Relaxed structures: Pnnm FeSe2(001) on R-3m Sr3V2O8(0001)

2 cells of FeSe2(001) on 2 of Sr3V2O8(0001), with [010] along [1-210]; the film is strained by +1.3% and −2.9% in the plane and +0.1% along its normal. The learned potential PET-MAD placed the film on the substrate, for up to three pairs of terminations. DFT then relaxed up to 6 Å on each side of the interface, with the rest of the substrate held and the rest of the film rigid, and the same atoms of each slab alone.

The interface (26 Fe, 48 O, 52 Se, 18 Sr and 12 V atoms), relaxed in r2SCAN+rVV10:
156
Lattice="5.5787 0 0 0 9.6626 0 0 0 56" pbc="T T F"
Sr 5.482 0.011 6.915
Sr 2.693 4.842 6.915
O 2.416 0.122 7.157
O 5.205 4.954 7.157
O 4.235 2.178 7.345
O 1.445 7.01 7.345
O 1.511 2.726 7.545
O 4.301 7.558 7.545
V 2.739 1.606 7.928
V 5.528 6.438 7.928
O 2.981 4.674 9.195
O 0.191 9.505 9.195
Sr 5.414 3.414 9.333
Sr 2.624 8.245 9.333
O 2.885 1.289 9.601
O 0.095 6.12 9.601
V 5.573 0.002 10.873
V 2.783 4.833 10.873
O 5.508 1.635 11.368
O 1.397 3.992 11.405
O 2.719 6.466 11.368
O 4.187 8.823 11.405
O 4.156 4.078 11.54
O 1.367 8.909 11.54
Sr 2.789 1.61 12.013
Sr 0 6.442 12.013
Sr 0 3.221 13.433
Sr 2.789 8.052 13.433
O 1.395 0.806 14.031
O 4.183 0.806 14.031
O 2.789 3.22 14.031
O 1.394 5.637 14.031
O 4.185 5.637 14.031
O 0 8.051 14.031
V 0 0 14.616
V 2.789 4.831 14.616
O 0 3.221 15.843
O 2.789 8.052 15.843
Sr 2.789 1.61 16.079
Sr 0 6.442 16.079
O 0 0 16.315
O 2.789 4.831 16.315
V 0 3.221 17.542
V 2.789 8.052 17.542
O 2.789 0.001 18.127
O 1.395 2.415 18.127
O 4.183 2.415 18.127
O 0 4.832 18.127
O 1.394 7.247 18.127
O 4.185 7.247 18.127
Sr 0 0 18.725
Sr 2.789 4.831 18.725
Sr 2.789 1.61 20.145
Sr 0 6.442 20.145
O 0.086 1.666 20.594
O 2.697 6.502 20.575
O 1.238 4.187 20.695
O 1.547 9.033 20.683
O 4.016 3.89 20.789
O 4.348 8.727 20.813
V 5.525 3.224 21.268
V 2.828 8.062 21.258
Sr 0.156 0.235 22.727
O 3.413 1.212 22.748
Sr 2.642 5.024 22.672
O 4.952 6.031 22.697
O 0.158 3 22.923
O 2.569 7.826 22.903
V 5.34 6.505 24.303
V 3.004 1.676 24.361
O 2.724 3.342 24.442
O 5.397 8.177 24.465
O 1.287 5.845 24.609
O 1.565 0.862 24.703
Sr 0.272 3.43 25.245
Sr 2.486 8.021 25.239
O 4.191 1.318 25.613
O 4.258 5.893 25.567
Se 2.192 4.781 27.557
Fe 4.298 5.812 27.608
Se 0.824 6.823 27.63
Fe 4.33 0.989 27.664
Se 0.855 1.938 27.696
Se 2.255 9.646 27.711
Se 3.608 2.354 29.399
Fe 1.536 3.395 29.406
Se 5.037 4.444 29.382
Se 3.59 7.159 29.395
Fe 1.529 8.216 29.429
Se 5.035 9.257 29.412
Fe 4.32 0.977 31.192
Se 0.809 2.018 31.187
Se 2.248 4.769 31.183
Fe 4.318 5.804 31.182
Se 0.807 6.838 31.191
Se 2.254 9.597 31.197
Se 3.595 2.356 32.972
Fe 1.526 3.39 32.974
Se 5.037 4.424 32.975
Se 3.595 7.187 32.972
Fe 1.526 8.221 32.974
Se 5.037 9.255 32.975
Fe 4.314 0.975 34.762
Se 0.809 2.004 34.761
Se 2.245 4.771 34.761
Fe 4.314 5.806 34.762
Se 0.809 6.835 34.761
Se 2.245 9.603 34.761
Se 3.595 2.356 36.548
Fe 1.526 3.39 36.55
Se 3.595 7.187 36.548
Fe 1.526 8.221 36.55
Se 5.037 4.424 36.55
Se 5.037 9.255 36.55
Fe 4.314 0.975 38.337
Se 0.809 2.004 38.337
Se 2.245 4.771 38.336
Fe 4.314 5.806 38.337
Se 0.809 6.835 38.337
Se 2.245 9.603 38.336
Se 3.595 2.356 40.123
Fe 1.526 3.39 40.125
Se 5.037 4.424 40.126
Se 3.595 7.187 40.123
Fe 1.526 8.221 40.125
Se 5.037 9.255 40.126
Fe 4.314 0.975 41.913
Se 0.809 2.004 41.912
Se 2.245 4.771 41.911
Fe 4.314 5.806 41.913
Se 0.809 6.835 41.912
Se 2.245 9.603 41.911
Se 3.595 2.356 43.699
Fe 1.526 3.39 43.7
Se 5.037 4.424 43.701
Se 3.595 7.187 43.699
Fe 1.526 8.221 43.7
Se 5.037 9.255 43.701
Fe 4.316 0.973 45.478
Se 0.807 2.009 45.49
Se 2.245 4.767 45.492
Fe 4.316 5.804 45.478
Se 0.807 6.84 45.49
Se 2.245 9.598 45.492
Se 3.566 2.375 47.224
Se 5.065 4.399 47.221
Se 3.566 7.206 47.224
Se 5.065 9.23 47.221
Fe 1.527 3.387 47.291
Fe 1.527 8.218 47.291
Fe 4.316 0.97 48.781
Fe 4.316 5.801 48.781
Se 0.753 1.953 49.079
Se 2.296 4.82 49.089
Se 0.753 6.784 49.079
Se 2.296 9.651 49.089

The strained slab of Pnnm FeSe2(001) alone (26 Fe and 52 Se atoms), relaxed in r2SCAN+rVV10:
78
Lattice="5.5787 0 0 0 9.6626 0 0 0 34.56" pbc="T T F"
Se 0.755 1.962 6.482
Se 2.27 4.808 6.48
Se 0.755 6.794 6.482
Se 2.27 9.639 6.481
Fe 4.302 0.97 6.824
Fe 4.302 5.801 6.824
Fe 1.513 3.386 8.308
Fe 1.512 8.217 8.308
Se 3.554 2.353 8.395
Se 5.05 4.419 8.396
Se 3.554 7.184 8.395
Se 5.05 9.251 8.396
Se 0.793 2.012 10.119
Se 2.231 4.76 10.12
Se 0.793 6.844 10.119
Se 2.232 9.591 10.12
Fe 4.302 0.971 10.154
Fe 4.301 5.802 10.154
Se 3.581 2.353 11.915
Fe 1.512 3.386 11.917
Se 5.023 4.421 11.918
Se 3.581 7.184 11.915
Fe 1.512 8.218 11.917
Se 5.023 9.252 11.918
Fe 4.3 0.971 13.705
Se 0.795 2.001 13.704
Se 2.231 4.768 13.704
Fe 4.3 5.803 13.705
Se 0.795 6.832 13.704
Se 2.231 9.599 13.704
Se 3.581 2.353 15.491
Fe 1.512 3.386 15.492
Se 5.023 4.421 15.493
Se 3.581 7.184 15.491
Fe 1.512 8.218 15.492
Se 5.023 9.252 15.493
Fe 4.3 0.971 17.28
Se 0.795 2.001 17.28
Se 2.231 4.768 17.279
Fe 4.3 5.803 17.28
Se 0.795 6.832 17.28
Se 2.231 9.599 17.279
Se 3.581 2.353 19.066
Fe 1.512 3.386 19.068
Se 5.023 4.421 19.068
Se 3.581 7.184 19.066
Fe 1.512 8.218 19.068
Se 5.023 9.252 19.068
Fe 4.3 0.971 20.856
Se 0.795 2.001 20.855
Se 2.231 4.768 20.854
Fe 4.3 5.803 20.856
Se 0.795 6.832 20.855
Se 2.231 9.599 20.854
Se 3.581 2.353 22.641
Fe 1.512 3.386 22.643
Se 5.023 4.421 22.644
Se 3.581 7.184 22.641
Fe 1.512 8.218 22.643
Se 5.023 9.252 22.644
Fe 4.301 0.969 24.421
Se 0.793 2.006 24.433
Se 2.231 4.763 24.435
Fe 4.301 5.801 24.421
Se 0.793 6.837 24.433
Se 2.231 9.595 24.435
Se 3.551 2.372 26.167
Fe 1.513 3.384 26.233
Se 5.051 4.395 26.164
Se 3.551 7.203 26.167
Fe 1.513 8.215 26.233
Se 5.051 9.227 26.164
Fe 4.302 0.966 27.724
Fe 4.302 5.798 27.724
Se 0.739 1.95 28.022
Se 2.282 4.816 28.032
Se 0.739 6.781 28.022
Se 2.282 9.648 28.032
